Relaxed structures from a DFT study of the etch step HCl(g) → Cl (on 1 Cu) + H (on 1 O) (HCl splitting its H-Cl bond, starting over Cu and O) on bare Cu2O(111)

They can include metastable forms, forms that only their symmetry keeps from distorting, and reference structures, such as a clean host or a free molecule. Many lattices were held, and may come from another functional. Learned potentials proposed many of the starting structures, and made any amorphous part.

A slab (1 Cl, 64 Cu, 1 H and 32 O atoms), relaxed in r2SCAN+rVV10 with the first 48 atoms held:
98
Lattice="11.9648 0 0 -5.9824 10.3618 0 0 0 25" pbc="T T F"
O 3.5 1.739 6
O 9.482 1.739 6
O 0.509 6.92 6
O 6.491 6.92 6
Cu -1.04 2.603 6.627
Cu 4.942 2.603 6.627
Cu -4.031 7.784 6.627
Cu 1.951 7.784 6.627
Cu 3.378 0.077 6.687
Cu 9.361 0.077 6.687
Cu 2.124 2.662 6.716
Cu 8.107 2.662 6.716
Cu 0.387 5.258 6.687
Cu 6.369 5.258 6.687
Cu -0.867 7.843 6.716
Cu 5.116 7.843 6.716
O 0.505 3.472 7.111
O 6.487 3.472 7.111
O -2.486 8.653 7.111
O 3.496 8.653 7.111
Cu -2.011 4.684 7.224
Cu 3.971 4.684 7.224
Cu -5.002 9.865 7.224
Cu 0.98 9.865 7.224
O -0.15 0.395 8.472
O 5.833 0.395 8.472
O -3.141 5.576 8.472
O 2.841 5.576 8.472
Cu 0.05 3.676 8.914
Cu 6.032 3.676 8.914
Cu -2.941 8.857 8.914
Cu 3.041 8.857 8.914
Cu 1.334 1.229 9.211
Cu 4.325 1.218 9.158
Cu 7.316 1.229 9.211
Cu 10.307 1.218 9.158
Cu -1.658 6.41 9.211
Cu 1.334 6.399 9.158
Cu 4.325 6.41 9.211
Cu 7.316 6.399 9.158
Cu 2.772 3.872 9.252
Cu 8.754 3.872 9.252
Cu -0.219 9.053 9.252
Cu 5.763 9.053 9.252
O 2.842 2.11 9.836
O 8.824 2.11 9.836
O -0.149 7.291 9.836
O 5.833 7.291 9.836
O -0.252 3.775 10.742
O 5.768 3.798 10.74
O -3.256 9.014 10.746
O 2.708 8.953 10.732
Cu -1.735 4.728 11.306
Cu 1.29 4.663 11.282
Cu 1.23 9.936 11.275
Cu -0.264 2.055 11.432
Cu 7.246 4.73 11.377
Cu 2.757 7.238 11.446
Cu 4.218 9.776 11.421
Cu -1.78 9.887 11.434
Cu 5.756 2.084 11.455
Cu 4.28 4.647 11.461
Cu -3.224 7.309 11.467
Cu -4.75 9.849 11.474
Cu 8.743 1.808 11.671
Cu 2.739 2.087 11.669
Cu -0.256 7 11.662
Cu 5.766 7.161 11.663
O 11.659 0.327 12.103
O 5.705 0.353 12.106
O 2.76 5.502 12.085
O -3.209 5.577 12.077
Cu 8.927 4.201 13.37
Cu 0.107 9.346 13.354
O 8.636 1.308 13.478
O 2.671 2.061 13.516
O -0.415 6.495 13.463
O 5.776 7.047 13.494
Cu 2.698 0.211 13.654
Cu 2.001 4.789 13.675
Cu 5.884 5.225 13.75
Cu -4.67 8.096 13.673
Cu 7.252 2.491 13.817
Cu 4.295 2.907 13.765
Cu 11.941 0.025 13.91
Cu -1.694 7.723 13.883
Cu 4.1 7.705 13.877
Cu 2.509 9.884 13.939
Cu 1.126 7.334 14.033
Cu 10.083 2.257 14.113
Cu 1.037 2.629 14.141
Cu -0.483 4.756 14.07
O 5.888 3.527 14.349
O -3.064 8.839 14.438
O 2.548 8.222 14.645
O -0.525 3.148 14.882
H -3.268 8.934 15.384
Cl -5.615 9.953 15.925

A slab (1 Cl, 64 Cu, 1 H and 32 O atoms), relaxed in r2SCAN+rVV10 with the first 48 atoms held:
98
Lattice="11.9648 0 0 -5.9824 10.3618 0 0 0 25" pbc="T T F"
O 3.5 1.739 6
O 9.482 1.739 6
O 0.509 6.92 6
O 6.491 6.92 6
Cu -1.04 2.603 6.627
Cu 4.942 2.603 6.627
Cu -4.031 7.784 6.627
Cu 1.951 7.784 6.627
Cu 3.378 0.077 6.687
Cu 9.361 0.077 6.687
Cu 2.124 2.662 6.716
Cu 8.107 2.662 6.716
Cu 0.387 5.258 6.687
Cu 6.369 5.258 6.687
Cu -0.867 7.843 6.716
Cu 5.116 7.843 6.716
O 0.505 3.472 7.111
O 6.487 3.472 7.111
O -2.486 8.653 7.111
O 3.496 8.653 7.111
Cu -2.011 4.684 7.224
Cu 3.971 4.684 7.224
Cu -5.002 9.865 7.224
Cu 0.98 9.865 7.224
O -0.15 0.395 8.472
O 5.833 0.395 8.472
O -3.141 5.576 8.472
O 2.841 5.576 8.472
Cu 0.05 3.676 8.914
Cu 6.032 3.676 8.914
Cu -2.941 8.857 8.914
Cu 3.041 8.857 8.914
Cu 1.334 1.229 9.211
Cu 4.325 1.218 9.158
Cu 7.316 1.229 9.211
Cu 10.307 1.218 9.158
Cu -1.658 6.41 9.211
Cu 1.334 6.399 9.158
Cu 4.325 6.41 9.211
Cu 7.316 6.399 9.158
Cu 2.772 3.872 9.252
Cu 8.754 3.872 9.252
Cu -0.219 9.053 9.252
Cu 5.763 9.053 9.252
O 2.842 2.11 9.836
O 8.824 2.11 9.836
O -0.149 7.291 9.836
O 5.833 7.291 9.836
O -0.245 3.763 10.743
O 5.707 3.793 10.735
O -3.217 8.965 10.74
O 2.761 8.991 10.749
Cu -1.762 4.68 11.288
Cu 1.26 4.706 11.288
Cu -1.712 9.931 11.262
Cu -0.207 2.046 11.443
Cu 7.211 4.639 11.444
Cu 4.245 4.722 11.411
Cu -4.707 9.798 11.447
Cu 1.296 9.881 11.431
Cu 5.753 2.078 11.451
Cu -3.222 7.248 11.451
Cu 2.757 7.283 11.464
Cu 4.268 9.81 11.48
Cu 2.805 1.832 11.672
Cu 8.811 2.025 11.672
Cu -0.2 6.97 11.659
Cu 5.8 7.16 11.662
O 5.778 0.347 12.102
O 11.769 0.322 12.125
O 8.727 5.508 12.08
O 2.724 5.557 12.094
Cu -0.566 9.31 13.326
Cu 2.482 4.195 13.388
O -0.158 6.413 13.449
O 2.86 1.366 13.485
O 8.782 1.906 13.517
O 5.74 7.056 13.49
Cu -2.618 4.592 13.625
Cu 4.18 8.053 13.639
Cu 8.753 0.06 13.683
Cu 5.668 5.234 13.741
Cu 4.259 2.537 13.804
Cu 7.22 2.859 13.762
Cu 1.147 7.607 13.9
Cu 7.396 7.754 13.879
Cu -2.973 9.941 13.93
Cu 5.501 10.331 13.925
Cu -1.648 7.339 14.011
Cu 1.372 2.239 14.125
Cu -0.085 4.675 14.063
Cu 10.396 2.507 14.159
O 5.651 3.539 14.34
O 2.547 8.685 14.456
O -3.022 8.285 14.642
O -0.02 3.075 14.891
H 2.756 8.77 15.402
Cl 5.072 9.886 15.932
